Relaxed surfaces of SrI2Na2Te (P4/nmm)

Miller indices refer to the conventional cell with roughly a = 4.6 Å, c = 19.4 Å. A slab's termination, or an adsorbate's site, needn't be the most stable one. Unless it was free, the lattice is the bulk crystal's, which may come from another functional.

A (001) slab (4 I, 4 Na, 2 Sr and 2 Te atoms), relaxed in r2SCAN+rVV10 with the first 4 atoms held:
12
Lattice="4.6341 0 0 0 4.6341 0 0 0 31.7021" pbc="T T F"
I 1.159 1.159 14.011
Na 3.476 3.476 14.132
Te 3.476 3.476 17.292
Sr 1.159 1.159 17.385
I 1.159 1.159 7.65
Na 3.476 3.476 7.831
Na 1.159 1.159 10.814
I 3.476 3.476 10.931
Sr 3.476 3.476 20.641
Te 1.159 1.159 20.692
Na 1.159 1.159 23.778
I 3.476 3.476 24.047

A (001) slab (4 I, 4 Na, 2 Sr and 2 Te atoms), relaxed in r2SCAN+rVV10:
12
Lattice="4.6341 0 0 0 4.6341 0 0 0 31.7024" pbc="T T F"
I 3.476 3.476 7.683
Na 1.159 1.159 7.795
I 1.159 1.159 10.889
Na 3.476 3.476 10.931
Te 3.476 3.476 14.129
Sr 1.159 1.159 14.248
Sr 3.476 3.476 17.454
Te 1.159 1.159 17.573
Na 1.159 1.159 20.771
I 3.476 3.476 20.813
Na 3.476 3.476 23.907
I 1.159 1.159 24.019

A (110) slab (16 I, 16 Na, 8 Sr and 8 Te atoms), relaxed in r2SCAN+rVV10:
48
Lattice="6.5536 0 0 0 19.4001 0 0 0 25.2305" pbc="T T F"
Te 3.277 1.693 7.579
Te 0 17.707 7.579
Sr 0 1.589 7.75
I 0 4.969 7.675
I 3.277 14.431 7.675
Sr 3.277 17.811 7.75
Na 3.277 4.824 7.848
I 3.277 8.086 7.754
I 0 11.314 7.754
Na 0 14.576 7.848
Na 0 8.15 7.927
Na 3.277 11.25 7.927
Sr 3.277 1.618 10.921
Na 0 4.86 10.931
Na 3.277 8.147 10.947
Na 0 11.253 10.947
Na 3.277 14.54 10.931
Sr 0 17.782 10.921
Te 0 1.705 10.989
I 3.277 4.977 11.026
I 0 14.423 11.026
Te 3.277 17.695 10.989
I 0 8.082 11.053
I 3.277 11.318 11.053
Te 3.277 1.705 14.241
I 0 4.977 14.204
I 3.277 8.082 14.177
I 0 11.318 14.177
I 3.277 14.423 14.204
Te 0 17.695 14.241
Sr 0 1.618 14.309
Na 3.277 4.86 14.3
Na 0 8.147 14.284
Na 3.277 11.253 14.284
Na 0 14.54 14.3
Sr 3.277 17.782 14.309
Na 3.277 8.15 17.304
Na 0 11.25 17.304
Na 0 4.824 17.383
Na 3.277 14.576 17.383
Sr 3.277 1.589 17.481
I 0 8.086 17.476
I 3.277 11.314 17.476
Sr 0 17.811 17.481
I 3.277 4.969 17.556
I 0 14.431 17.556
Te 0 1.693 17.652
Te 3.277 17.707 17.652

A (111) slab (16 I, 16 Na, 8 Sr and 8 Te atoms), relaxed in r2SCAN+rVV10 with the first 20 atoms held:
48
Lattice="6.5536 0 0 3.2768 19.6749 0 0 0 27.8082" pbc="T T F"
Na 3.277 9.727 11.457
I 6.554 9.784 11.466
I 3.277 12.839 11.982
Na 6.554 12.959 12.002
Te 6.554 16.074 12.529
Sr 3.277 16.166 12.544
Sr 6.554 19.363 13.084
Te 3.277 19.455 13.1
Na 6.554 2.896 13.626
I 3.277 3.016 13.646
Na 3.277 6.127 14.172
I 6.554 6.07 14.162
I 3.277 9.239 14.697
Na 6.554 9.182 14.688
I 6.554 12.293 15.213
Na 3.277 12.413 15.233
Te 3.277 15.528 15.76
Sr 6.554 15.62 15.775
Sr 3.277 18.818 16.315
Te 6.554 18.91 16.331
I 6.554 7.266 7.75
Na 3.277 7.442 7.975
I 3.277 10.461 8.296
Na 6.554 10.303 8.391
I 6.554 13.447 8.734
Na 3.277 13.587 8.902
Te 3.277 16.669 9.216
Sr 6.554 16.737 9.364
Te 3.277 0.305 9.769
Sr 6.554 0.19 9.891
I 6.554 3.491 10.417
Na 3.277 3.304 10.532
I 3.277 6.546 10.948
Na 6.554 6.624 10.866
I 6.554 2.505 16.915
Na 3.277 2.36 16.976
Na 6.554 5.69 17.221
I 3.277 5.562 17.349
Na 3.277 8.664 17.761
I 6.554 8.728 17.909
Na 6.554 11.914 18.357
I 3.277 11.736 18.466
Sr 3.277 15.042 18.952
Te 6.554 14.948 19.073
Sr 6.554 18.203 19.494
Te 3.277 18.219 19.63
Na 6.554 1.535 19.923
I 3.277 1.803 20.156

A (112) slab (16 I, 16 Na, 8 Sr and 8 Te atoms), relaxed in r2SCAN+rVV10:
48
Lattice="6.5536 0 0 0 20.4772 0 0 0 27.9109" pbc="T T F"
I 0 12.196 7.642
Na 3.277 12.415 7.923
Te 3.277 15.335 8.66
I 3.277 5.079 8.83
Sr 0 15.312 8.829
Na 0 5.197 9.078
Te 0 18.463 9.749
I 0 8.108 9.905
Sr 3.277 18.34 9.888
Na 3.277 7.905 10.052
I 3.277 11.009 10.746
Na 0 11.195 10.694
I 3.277 1.015 10.903
Na 0 0.788 11.051
Na 3.277 4.037 11.808
Sr 3.277 14.252 11.826
I 0 3.915 11.903
Te 0 14.141 11.858
Na 0 6.99 12.888
Sr 0 17.305 12.883
I 3.277 7.003 13.032
Te 3.277 17.372 12.988
I 0 10.025 13.816
Na 3.277 20.379 13.944
Na 3.277 10.088 13.967
I 0 20.442 14.095
I 3.277 2.987 14.879
Te 3.277 13.095 14.923
Na 0 3 15.023
Sr 0 13.162 15.028
I 0 6.074 16.007
Na 3.277 5.953 16.103
Sr 3.277 16.215 16.085
Te 0 16.326 16.053
Na 0 9.202 16.86
I 3.277 8.975 17.008
Na 0 19.272 17.216
I 3.277 19.458 17.165
Na 3.277 2.085 17.859
I 0 1.882 18.006
Sr 3.277 12.127 18.023
Te 0 12.004 18.162
Na 0 4.793 18.833
I 3.277 4.911 19.081
Sr 0 15.155 19.082
Te 3.277 15.132 19.251
Na 3.277 18.052 19.988
I 0 18.271 20.269

A (111) slab (16 I, 16 Na, 8 Sr and 8 Te atoms), relaxed in r2SCAN+rVV10:
48
Lattice="6.5536 0 0 3.2768 19.6749 0 0 0 27.8083" pbc="T T F"
I 3.277 10.451 7.716
Na 6.554 10.507 7.939
I 6.554 13.535 8.204
Na 3.277 13.56 8.376
Te 3.277 16.698 8.654
Sr 6.554 16.803 8.846
Te 3.277 0.368 9.243
Sr 6.554 0.214 9.39
I 6.554 3.53 9.894
Na 3.277 3.377 10.035
I 3.277 6.529 10.467
Na 6.554 6.543 10.713
Na 3.277 9.683 10.771
I 6.554 9.702 10.929
Na 6.554 12.99 11.418
I 3.277 12.839 11.487
Te 6.554 16.093 12.009
Sr 3.277 16.177 11.955
Sr 6.554 19.377 12.52
Te 3.277 19.444 12.598
Na 6.554 2.882 13.088
I 3.277 2.996 13.212
Na 3.277 6.132 13.627
I 6.554 6.04 13.777
I 3.277 9.268 14.031
Na 6.554 9.177 14.182
I 6.554 12.313 14.597
Na 3.277 12.427 14.72
Te 3.277 15.54 15.211
Sr 6.554 15.607 15.288
Te 6.554 18.891 15.8
Sr 3.277 18.806 15.854
I 6.554 2.47 16.322
Na 3.277 2.319 16.39
I 3.277 5.607 16.879
Na 6.554 5.626 17.037
Na 3.277 8.766 17.095
I 6.554 8.78 17.341
Na 6.554 11.932 17.774
I 3.277 11.779 17.915
Sr 3.277 15.095 18.419
Te 6.554 14.941 18.565
Sr 6.554 18.18 18.962
Te 3.277 18.286 19.154
Na 6.554 1.749 19.432
I 3.277 1.774 19.605
Na 3.277 4.802 19.869
I 6.554 4.858 20.092

A (001) slab (8 I, 8 Na, 4 Sr and 4 Te atoms), relaxed in r2SCAN+rVV10 with the first 12 atoms held:
24
Lattice="4.6341 0 0 0 4.6341 0 0 0 51.1022" pbc="T T F"
Te 3.476 3.476 17.292
Sr 1.159 1.159 17.385
Sr 3.476 3.476 20.628
Te 1.159 1.159 20.721
Na 1.159 1.159 23.881
I 3.476 3.476 24.002
I 1.159 1.159 27.1
Na 3.476 3.476 27.158
Na 1.159 1.159 30.256
I 3.476 3.476 30.313
I 1.159 1.159 33.411
Na 3.476 3.476 33.533
I 1.159 1.159 7.648
Na 3.476 3.476 7.827
Na 1.159 1.159 10.82
I 3.476 3.476 10.934
I 1.159 1.159 14.01
Na 3.476 3.476 14.145
Te 3.476 3.476 36.7
Sr 1.159 1.159 36.773
Te 1.159 1.159 40.092
Sr 3.476 3.476 40.05
Na 1.159 1.159 43.178
I 3.476 3.476 43.454
